Relaxed surfaces of HfP2Na2 (P-3m1)

Miller indices refer to the conventional cell with roughly a = 4.0 Å, c = 8.1 Å. A slab's termination, or an adsorbate's site, needn't be the most stable one. Unless it was free, the lattice is the bulk crystal's, which may come from another functional.

A (0001) slab (2 Hf, 4 Na and 4 P atoms), relaxed in r2SCAN:
10
Lattice="4.011 0 0 -2.0055 3.4736 0 0 0 28.0752" pbc="T T F"
Na 0 2.316 7.471
P 2.005 1.158 8.906
Hf 0 0 10.287
P 0 2.316 11.685
Na 2.005 1.158 13.063
Na 0 2.316 15.012
P 2.005 1.158 16.39
Hf 0 0 17.788
P 0 2.316 19.169
Na 2.005 1.158 20.605
